Relaxed structures from a DFT study of interstitial F in amorphous In-Ga-Zn oxide (In:Ga:Zn = 2:3:1)

They can include metastable forms and reference structures, such as a clean host or a free molecule. Learned potentials proposed many of the starting structures, and made any amorphous part.

A periodic cell (FGa36In24O102Zn12, charge -1), relaxed in r2SCAN:
175
Lattice="12.983 0 0 0 12.983 0 0 0 12.983" pbc="T T T"
O 0.194 4.182 0.022
Ga 8.975 4.398 0.09
In 2.119 9.974 0.136
O 8.918 10.371 0.101
Ga 4.946 12.415 0.241
O 5.639 9.613 0.44
Ga 10.129 9.107 0.545
O 6.66 12.286 0.714
In 7.655 1.095 0.8
Ga 6.252 6.171 0.813
Ga 4.923 3.239 0.888
Zn 7.263 10.446 0.925
O 0.007 0.099 1.019
Ga 11.985 5.234 0.952
Zn 1.866 3.507 1.056
O 12.647 7.015 1.142
F 3.817 11.191 1.152
O 4.123 0.706 1.279
O 11.581 2.542 1.437
O 8.716 3.083 1.371
O 3.104 8.628 1.414
O 11.606 9.73 1.55
In 2.123 12.829 1.534
O 5.867 4.665 1.782
In 2.026 6.851 1.862
O 9.348 8.112 1.887
Ga 4.874 8.701 1.862
O 1.125 10.676 1.854
O 9.329 0.3 1.984
O 6.27 7.475 2.039
Zn 12.198 11.55 2.02
O 1.681 1.85 2.157
Ga 10.084 2.011 2.207
Ga 12.809 1.57 2.404
O 1.485 4.89 2.396
O 4.139 2.976 2.533
Ga 12.131 8.234 2.479
O 6.712 1.702 2.684
O 11.524 5.143 2.748
Ga 4.97 1.185 2.901
O 7.735 10.624 2.897
O 3.641 6.639 3.199
In 7.634 3.476 3.308
Ga 9.039 11.989 3.259
O 12.048 0.134 3.36
O 0.807 8.021 3.353
Ga 9.216 9.11 3.406
Ga 0.1 4.512 3.542
O 8.348 5.418 3.474
In 4.542 4.8 3.581
O 5.121 9.321 3.603
Ga 1.59 10.345 3.574
Zn 7.085 6.873 3.66
O 2.279 12.149 3.65
O 5.227 12.271 3.719
O 10.168 10.648 3.824
O 9.571 2.54 3.888
Ga 6.193 10.758 3.948
O 0.101 2.782 3.973
In 10.17 6.138 4.019
O 11.024 8.073 4.011
Zn 2.177 2.373 4.116
O 4.021 1.318 4.534
O 8.215 8.16 4.652
O 0.12 10.754 4.665
O 6.161 3.869 4.808
Ga 3.681 12.472 4.771
O 8.459 12.896 4.757
In 4.049 7.933 4.86
O 2.503 9.417 4.886
O 5.648 6.42 4.965
O 3.308 3.887 5.085
O 0.334 5.586 5.053
Ga 0.903 7.391 5.102
Ga 9.65 1.275 5.208
Zn 11.461 9.862 5.207
In 12.98 12.877 5.213
O 1.524 1.231 5.65
O 6.771 10.679 5.723
O 10.74 5.234 5.775
O 11.056 0.421 6.002
In 5.136 2.374 5.999
O 2.476 6.886 5.975
Ga 7.431 12.316 6.239
Ga 2.728 5.084 6.335
In 7.028 8.503 6.344
O 12.961 8.508 6.27
O 8.885 2.415 6.436
Ga 6.184 5.261 6.388
O 3.537 11.761 6.442
O 6.411 0.817 6.644
Ga 12.587 4.772 6.583
In 1.51 10.164 6.59
Ga 9.963 3.864 6.723
O 4.953 8.593 6.713
O 10.59 10.559 6.854
O 11.685 3.247 7.107
O 0.454 11.822 7.073
Ga 1.775 2.172 7.194
O 1.428 4.043 7.178
O 7.259 6.563 7.211
O 6.16 3.623 7.415
O 4.27 5.481 7.37
Ga 10.536 12.331 7.437
O 3.629 1.796 7.454
O 8.679 12.602 7.601
Ga 12.207 7.815 7.848
Zn 4.524 10.29 7.774
O 12.789 6.084 7.888
O 10.368 7.865 7.87
Ga 3.808 12.977 7.886
In 7.865 1.608 8.093
O 9.133 4.63 8.09
O 7.953 9.291 8.059
O 2.728 9.378 8.103
Zn 9.025 6.506 8.164
Ga 9.776 9.587 8.172
In 4.041 7.459 8.369
O 5.248 11.976 8.513
O 0.795 1.477 8.564
Ga 0.59 12.573 8.749
O 11.571 12.969 8.789
In 11.775 2.101 8.862
In 4.964 4.195 9.038
O 12.797 9.001 9.088
O 2.537 12.439 9.069
O 9.635 2.071 9.338
O 5.237 9.117 9.373
Ga 7.067 9.479 9.639
In 0.673 5.406 9.659
O 2.343 7.084 9.735
O 6.855 1.115 9.823
O 10.02 10.35 9.791
Zn 8.877 4.086 9.86
O 4.976 6.175 9.886
O 12.458 3.723 10.047
In 1.745 9.123 9.956
Ga 6.085 12.461 10.082
O 6.855 4.188 10.184
O 4.398 2.608 10.268
O 2.431 4.46 10.291
O 9.119 6.209 10.263
O 0.446 11.507 10.268
O 7.295 11.121 10.468
In 6.986 6.211 10.824
O 12.304 6.475 10.848
In 11.867 9.955 10.778
Zn 2.97 11.926 10.834
Zn 6.246 2.489 11.027
O 7.139 8.278 11.029
Ga 9.843 1.701 11.172
Ga 2.866 2.888 11.205
O 3.288 9.787 11.313
O 11.693 1.503 11.362
In 3.389 5.972 11.433
Ga 10.535 6.631 11.367
In 9.221 11.521 11.418
O 4.778 12.465 11.409
O 9.284 3.381 11.61
In 5.131 8.816 11.598
Ga 12.831 2.966 11.683
O 1.416 1.942 11.754
O 0.641 9.186 11.815
O 8.791 0.507 12.012
O 10.734 8.376 11.952
O 11.251 11.502 12.042
In 12.938 12.772 11.95
Zn 0.281 7.345 12.267
O 5.104 6.777 12.444
O 1.992 12.062 12.498
O 3.471 3.802 12.811
O 7.643 5.613 12.766
O 2.014 6.623 12.76
O 6.163 2.323 12.897
O 10.448 5.528 12.946

A periodic cell (FGa36In24O102Zn12, charge -1), relaxed in HSE06:
175
Lattice="12.983 0 0 0 12.983 0 0 0 12.983" pbc="T T T"
O 0.167 4.159 0.032
Ga 8.963 4.398 0.09
In 2.128 9.975 0.135
O 8.913 10.379 0.081
Ga 4.944 12.439 0.232
O 5.657 9.586 0.441
Ga 10.129 9.13 0.54
O 6.657 12.297 0.685
In 7.654 1.093 0.79
Ga 6.227 6.166 0.81
Ga 4.924 3.228 0.892
Ga 11.975 5.235 0.945
Zn 7.263 10.461 0.921
O 0.016 0.089 1.014
Zn 1.86 3.508 1.055
O 12.619 7.009 1.133
F 3.839 11.189 1.12
O 4.118 0.697 1.294
O 8.712 3.083 1.372
O 3.107 8.624 1.404
O 11.567 2.51 1.465
In 2.121 12.831 1.529
O 11.601 9.725 1.567
O 5.852 4.66 1.774
In 2.035 6.851 1.866
O 9.317 8.145 1.862
Ga 4.874 8.698 1.86
O 1.145 10.67 1.857
O 9.31 0.298 2
O 6.245 7.451 2.046
Zn 12.222 11.543 2.023
O 1.678 1.841 2.149
Ga 10.064 2.003 2.22
Ga 12.814 1.563 2.413
O 1.477 4.9 2.386
O 4.146 2.971 2.539
Ga 12.119 8.217 2.475
O 6.709 1.707 2.662
O 11.528 5.125 2.741
Ga 4.975 1.186 2.906
O 7.713 10.64 2.895
O 3.638 6.626 3.197
In 7.627 3.475 3.299
O 0.79 7.989 3.344
Ga 9.017 11.98 3.266
O 12.088 0.119 3.366
Ga 9.207 9.091 3.402
Ga 0.107 4.51 3.535
O 8.357 5.411 3.484
In 4.542 4.792 3.58
O 5.108 9.318 3.602
Ga 1.601 10.368 3.581
O 2.3 12.153 3.64
Zn 7.088 6.867 3.66
O 5.23 12.273 3.73
O 10.138 10.632 3.833
O 9.544 2.53 3.897
O 0.121 2.786 3.966
In 10.187 6.087 4.024
O 10.991 8.037 3.987
Ga 6.181 10.751 3.953
Zn 2.189 2.372 4.111
O 4.048 1.324 4.547
O 8.168 8.191 4.645
O 0.122 10.75 4.666
O 6.168 3.853 4.788
Ga 3.686 12.485 4.774
O 8.46 12.894 4.764
In 4.039 7.926 4.851
O 2.494 9.416 4.881
O 5.628 6.402 4.951
O 3.321 3.9 5.087
O 0.302 5.581 5.051
Ga 0.888 7.373 5.089
Ga 9.644 1.273 5.219
Zn 11.448 9.873 5.194
In 0.006 12.872 5.22
O 1.528 1.222 5.639
O 6.759 10.69 5.727
O 10.734 5.212 5.784
O 2.465 6.877 5.935
O 11.057 0.401 5.98
In 5.162 2.374 6.01
Ga 7.429 12.32 6.234
Ga 2.739 5.091 6.337
In 7.022 8.519 6.35
O 12.959 8.49 6.268
Ga 6.182 5.284 6.367
O 3.551 11.77 6.437
O 8.918 2.393 6.482
Ga 12.6 4.764 6.593
In 1.49 10.133 6.583
O 6.454 0.841 6.664
O 4.951 8.584 6.703
Ga 9.973 3.857 6.755
O 10.606 10.545 6.865
O 11.694 3.249 7.128
O 0.474 11.809 7.068
Ga 1.788 2.168 7.177
O 1.435 4.035 7.152
O 7.272 6.574 7.178
O 3.635 1.782 7.436
O 6.121 3.684 7.384
O 4.238 5.527 7.397
Ga 10.557 12.317 7.422
O 8.697 12.568 7.591
Zn 4.51 10.297 7.756
O 12.8 6.077 7.901
Ga 12.214 7.809 7.854
O 10.379 7.865 7.89
Ga 3.8 12.974 7.884
In 7.929 1.536 8.128
O 9.157 4.638 8.113
O 7.958 9.283 8.063
O 2.715 9.383 8.097
Zn 9.022 6.51 8.168
Ga 9.78 9.583 8.18
In 4.049 7.48 8.383
O 0.8 1.471 8.537
O 5.243 11.985 8.512
Ga 0.6 12.571 8.741
O 11.585 12.976 8.762
In 11.793 2.094 8.862
In 4.994 4.249 9.03
O 12.809 8.985 9.1
O 2.537 12.441 9.072
O 9.659 2.058 9.358
O 5.231 9.134 9.366
Ga 7.055 9.491 9.63
In 0.637 5.402 9.685
O 2.368 7.115 9.746
O 6.854 1.116 9.825
O 10.035 10.359 9.789
Zn 8.875 4.095 9.877
O 4.987 6.197 9.894
In 1.755 9.129 9.958
O 12.46 3.703 10.054
Ga 6.081 12.463 10.078
O 4.391 2.687 10.247
O 6.86 4.211 10.185
O 2.388 4.508 10.339
O 9.109 6.224 10.281
O 0.437 11.521 10.266
O 7.304 11.133 10.446
In 6.986 6.223 10.84
In 11.876 9.953 10.771
Zn 2.967 11.943 10.842
O 12.293 6.468 10.871
Zn 6.227 2.505 11.013
O 7.116 8.285 11.011
Ga 9.867 1.705 11.191
Ga 2.872 2.933 11.21
O 3.293 9.781 11.318
O 11.71 1.489 11.38
In 3.374 6.019 11.422
Ga 10.524 6.643 11.385
In 9.228 11.52 11.411
O 4.778 12.482 11.403
O 9.287 3.377 11.619
In 5.132 8.822 11.603
O 1.442 1.956 11.737
Ga 12.85 2.948 11.683
O 0.653 9.195 11.81
O 8.816 0.503 12.015
O 10.737 8.387 11.954
O 11.253 11.483 12.034
In 12.927 12.748 11.959
Zn 0.282 7.36 12.276
O 5.091 6.786 12.439
O 1.986 12.056 12.505
O 3.475 3.791 12.826
O 7.622 5.605 12.77
O 2.009 6.621 12.775
O 6.155 2.31 12.888
O 10.431 5.528 12.951
